Computed properties of Fr2K2OI2 (I4/mmm)

The starting structure is a guess, made by putting other elements into another crystal's structure, with its cell estimated from like compounds, by learned potentials and a fit to DFT's volumes.

How was it computed?
The geometry is from r2SCAN (our DFT code, 500 eV cutoff) under symmetry constraints. Values from the hybrid HSE06 (VASP) and PBEsol (our DFT code) follow a separate relaxation.

Computing times, on virtual CPUs of a shared AMD EPYC server
Method | k-points | One run
r2SCAN (our DFT code) | 5×5×5 | 44 s on 1 CPU
PBEsol (our DFT code) | 5×5×5 | 36 s on 1 CPU
r2SCAN+D3(BJ)-ATM (our DFT code) | 5×5×5 | 44 s on 2 CPUs
PBE0-1/3 (VASP) | 3×3×3 | not given
HSE06 (VASP) | 3×3×3 | not given
One run is the wall time to compute the 7-atom cell from scratch, at fixed geometry with those k-points, plus any analysis of its bands, orbitals and charges, which differs between methods. Semilocal runs correct the energies, forces and stresses of PBE0-1/3 (VASP) and HSE06 (VASP) for a coarse k-mesh, and a single run's time leaves them out.

Spin-orbit coupling is left out of the properties listed below, though the crystal holds I. The formation energy's elemental references include the I2 molecule. The HSE06 k-mesh is coarse, which can put its gap about 0.05 eV off.

Where are the atoms?
The crystal is tetragonal, I4/mmm (No. 139), with a = 5.551 Å, c = 19.076 Å. Its sites are O 2a (0, 0, 0); K 4c (0, 1/2, 0); I 4e (0, 0, 0.3729); Fr 4e (0, 0, 0.1482).

What does the calculation predict?
Band gap (eV): r2SCAN gives 1.61, HSE06 gives 2.33, PBEsol gives 1.28
Formation energy (eV/atom): r2SCAN gives −1.565, HSE06 gives −1.406, PBEsol gives −1.414
Volume per atom (Å³): r2SCAN gives 41.99, HSE06 gives 42.56, PBEsol gives 40.24
Mean static permittivity: r2SCAN gives 6.7
Bulk modulus (GPa): PBEsol gives 12
Harmonic-mean electron mass (m_e): r2SCAN gives 0.320, HSE06 gives 0.320, PBEsol gives 0.286

In r2SCAN the gap is direct; the valence edge is mainly O p. PBE0-1/3 typically makes a semiconductor's gap 1.1 eV too wide. The hybrid PBE0-1/3 in the program VASP disagrees on the band gap, giving 3.66 eV.

What is known of its stability?
At 0 K, r2SCAN finds no imaginary vibration at the zone centre, though optPBE-vdW in the program VASP finds almost no stiffness against one strain.